Relaxed structures from a DFT study of the etch step HF(g) → F (on 1 Al) + H (on 3 Al) (HF breaking its H-F bond) on bare Al(111)

They can include metastable forms and reference structures, such as a clean host or a free molecule. Learned potentials proposed many of the starting structures, and made any amorphous part.

A slab (Al64FH), relaxed in r2SCAN+rVV10 with the first 32 atoms held:
66
Lattice="11.281 0 0 -5.6405 9.7696 0 0 0 22.5" pbc="T T F"
Al 0 1.628 6
Al 2.82 1.628 6
Al 5.641 1.628 6
Al 8.461 1.628 6
Al -1.41 4.071 6
Al 1.41 4.071 6
Al 4.23 4.071 6
Al 7.051 4.071 6
Al -2.82 6.513 6
Al 0 6.513 6
Al 2.82 6.513 6
Al 5.641 6.513 6
Al -4.23 8.956 6
Al -1.41 8.956 6
Al 1.41 8.956 6
Al 4.23 8.956 6
Al 1.41 0.814 8.303
Al 4.23 0.814 8.303
Al 7.051 0.814 8.303
Al 9.871 0.814 8.303
Al 0 3.257 8.303
Al 2.82 3.257 8.303
Al 5.64 3.257 8.303
Al 8.461 3.257 8.303
Al -1.41 5.699 8.303
Al 1.41 5.699 8.303
Al 4.23 5.699 8.303
Al 7.051 5.699 8.303
Al -2.82 8.141 8.303
Al 0 8.141 8.303
Al 2.82 8.141 8.303
Al 5.641 8.141 8.303
Al 0 0 10.586
Al 2.819 0.001 10.581
Al 8.461 -0.001 10.586
Al -1.41 2.443 10.587
Al 1.41 2.443 10.586
Al 4.231 2.442 10.585
Al 7.051 2.441 10.585
Al -2.819 4.885 10.585
Al 0 4.885 10.586
Al 2.82 4.886 10.586
Al 5.64 4.885 10.585
Al -4.23 7.327 10.585
Al -1.408 7.326 10.587
Al 1.41 7.327 10.594
Al 4.229 7.327 10.586
Al 0.002 9.768 10.587
Al 0.001 1.628 12.902
Al 2.821 1.629 12.901
Al 5.641 1.628 12.9
Al 8.461 1.628 12.902
Al -1.41 4.07 12.903
Al 1.411 4.07 12.902
Al 4.23 4.071 12.901
Al 7.051 4.071 12.899
Al -2.82 6.513 12.9
Al 0.001 6.511 12.908
Al 2.82 6.513 12.906
Al 5.64 6.513 12.901
Al -4.231 8.955 12.902
Al -1.414 8.958 12.887
Al 1.413 8.956 12.908
Al 4.231 8.955 12.902
H -0.105 8.207 15.307
F -0.414 8.391 16.168

A slab (Al64FH), relaxed in r2SCAN+rVV10 with the first 32 atoms held:
66
Lattice="11.281 0 0 -5.6405 9.7696 0 0 0 22.5" pbc="T T F"
Al 0 1.628 6
Al 2.82 1.628 6
Al 5.641 1.628 6
Al 8.461 1.628 6
Al -1.41 4.071 6
Al 1.41 4.071 6
Al 4.23 4.071 6
Al 7.051 4.071 6
Al -2.82 6.513 6
Al 0 6.513 6
Al 2.82 6.513 6
Al 5.641 6.513 6
Al -4.23 8.956 6
Al -1.41 8.956 6
Al 1.41 8.956 6
Al 4.23 8.956 6
Al 1.41 0.814 8.303
Al 4.23 0.814 8.303
Al 7.051 0.814 8.303
Al 9.871 0.814 8.303
Al 0 3.257 8.303
Al 2.82 3.257 8.303
Al 5.64 3.257 8.303
Al 8.461 3.257 8.303
Al -1.41 5.699 8.303
Al 1.41 5.699 8.303
Al 4.23 5.699 8.303
Al 7.051 5.699 8.303
Al -2.82 8.141 8.303
Al 0 8.141 8.303
Al 2.82 8.141 8.303
Al 5.641 8.141 8.303
Al -0.001 0 10.586
Al 2.819 0.001 10.58
Al 8.46 -0.001 10.586
Al -1.411 2.443 10.587
Al 1.41 2.443 10.586
Al 4.231 2.442 10.586
Al 7.051 2.441 10.586
Al -2.819 4.885 10.586
Al 0 4.885 10.587
Al 2.82 4.886 10.586
Al 5.641 4.885 10.585
Al -4.23 7.327 10.586
Al -1.408 7.327 10.587
Al 1.41 7.327 10.594
Al 4.23 7.327 10.586
Al 0.002 9.768 10.587
Al 0 1.628 12.902
Al 2.82 1.63 12.9
Al 5.641 1.627 12.902
Al 8.461 1.629 12.903
Al -1.41 4.071 12.903
Al 1.411 4.071 12.903
Al 4.231 4.07 12.901
Al 7.051 4.07 12.9
Al -2.819 6.514 12.902
Al 0.002 6.512 12.907
Al 2.821 6.513 12.907
Al 5.641 6.513 12.902
Al -4.232 8.955 12.9
Al -1.416 8.96 12.891
Al 1.413 8.955 12.907
Al 4.231 8.955 12.903
H -0.097 8.195 15.297
F -0.48 8.418 16.119
